Relaxed surfaces of Hf3Ge2 (P4/mbm)

Miller indices refer to the conventional cell with roughly a = 7.1 Å, c = 3.7 Å. A slab's termination, or an adsorbate's site, needn't be the most stable one. Unless it was free, the lattice is the bulk crystal's, which may come from another functional.

A (001) slab with Cl added as an adsorbate (ClGe12Hf18), relaxed in RPBE with the first 16 atoms held:
31
Lattice="7.2115 0 0 0 7.2115 0 0 0 24.3501" pbc="T T F"
Ge 4.52 0.914 6.175
Ge 0.914 2.691 6.175
Ge 6.297 4.52 6.175
Ge 2.691 6.297 6.175
Hf 0 0 6.372
Hf 3.606 3.606 6.372
Hf 2.374 1.232 8.103
Hf 5.98 2.374 8.103
Hf 1.232 4.837 8.103
Hf 4.837 5.98 8.103
Hf 0 0 9.99
Ge 4.553 0.948 9.99
Ge 0.948 2.658 9.99
Hf 3.606 3.606 9.99
Ge 6.264 4.553 9.99
Ge 2.658 6.264 9.99
Hf 2.347 1.259 11.848
Hf 4.865 5.952 11.848
Hf 6.019 2.413 11.873
Hf 1.193 4.799 11.873
Ge 4.543 0.937 13.605
Ge 2.669 6.275 13.605
Hf 0 0 13.731
Hf 3.606 3.606 13.731
Ge 0.946 2.66 13.852
Ge 6.266 4.552 13.852
Hf 2.542 1.063 15.535
Hf 4.669 6.148 15.535
Hf 5.83 2.224 15.561
Hf 1.382 4.987 15.561
Cl 0 3.606 17.365
